Relaxed point defects in InGaF4 (Pnma)

Each is one defect in a periodic cell, named by the atoms that it adds and removes. Nearby atoms may have rearranged, and its site needn't be the most stable one. Unless it was free, the lattice is the bulk crystal's, which may come from another functional.

One In vacancy (F64Ga16In15), relaxed in r2SCAN:
95
Lattice="-11.3393 0 0 17.0089 0 10.688 0 13.144 0" pbc="T T T"
F -5.738 8.515 0.35
In -5.385 13.053 0.421
F -5.708 10.99 0.573
F -7.444 6.278 0.8
F -1.777 6.289 0.85
Ga -0.213 2.01 1.246
Ga -4.644 3.322 1.209
F 0.431 10.883 1.237
F -7.187 0.519 1.278
F -1.173 0.333 1.46
F 1.009 6.288 1.56
F -4.568 6.029 1.726
Ga -2.261 3.189 1.959
F 2.381 8.777 1.974
F -4.297 0.379 2.137
F -3.245 8.587 2.051
F 1.276 1.373 2.28
F -2.858 11.15 2.394
In 2.8 6.803 2.495
F 2.613 11.503 2.502
In -2.761 6.681 2.626
Ga -6.491 3.642 2.899
F 3.325 4.767 2.947
Ga -4.419 9.955 2.935
In 2.989 0.322 2.991
Ga 1.226 10.152 2.963
F -2.223 4.7 3.115
In -2.436 13.03 3.085
F -2.465 1.956 3.451
F 3.738 2.249 3.547
F 4.611 7.201 3.49
F -1.031 7.271 3.645
F 4.763 12.799 3.941
F 1.824 7.088 4.307
F -0.742 12.633 4.263
F 5.57 4.553 4.439
F -3.887 6.946 4.351
F 0.452 4.593 4.63
Ga -1.053 9.811 4.784
F -3.594 12.632 4.769
F 2.088 13 4.805
F 6.085 1.931 5.204
In 5.613 6.537 5.23
F 0.376 1.953 5.32
In 0.072 6.498 5.279
Ga 4.217 9.932 5.293
Ga 1.779 3.365 5.646
In 5.918 13.061 5.66
In 0.382 0.002 6.003
F -0.128 8.433 6.033
F 5.393 8.436 5.977
F 3.802 6.035 6.111
F 9.584 6.028 6.176
F 5.657 11.092 6.166
F 0.493 11.044 6.502
Ga 7.128 3.031 6.565
F 4.28 0.259 6.907
F 9.895 0.423 6.886
F 6.779 5.993 6.909
F 1.049 5.897 7.043
F 7.034 0.61 7.357
F 2.266 8.479 7.394
F 8.374 8.586 7.603
F 1.568 0.359 7.686
F 8.558 11.272 7.732
In 2.851 6.443 7.913
In 8.558 6.517 7.914
Ga 12.533 9.937 8.003
F 2.745 11.014 7.958
Ga 10.314 3.271 8.097
Ga 4.989 3.322 8.509
In 8.663 0.074 8.573
F 3.302 4.514 8.561
F 8.955 4.672 8.728
F 4.656 7.087 8.657
In 3.383 12.92 8.7
F 10.408 7.033 8.851
Ga 8.373 9.88 9.031
F 9.094 2.004 9.11
F 3.776 1.702 9.334
F 10.566 12.64 9.354
F 4.929 11.619 9.482
F 7.499 7.066 9.627
F 13.206 6.903 9.685
Ga 10.733 9.853 9.779
F 5.595 4.67 9.95
Ga 6.296 10.47 10.143
F 7.632 12.381 10.098
F 6.256 1.946 10.348
F 13.477 12.535 10.309
F 11.735 4.431 10.434
In 5.633 6.686 10.467
In 11.413 6.487 10.609
F 16.727 8.771 10.637
F 11.913 1.927 10.673
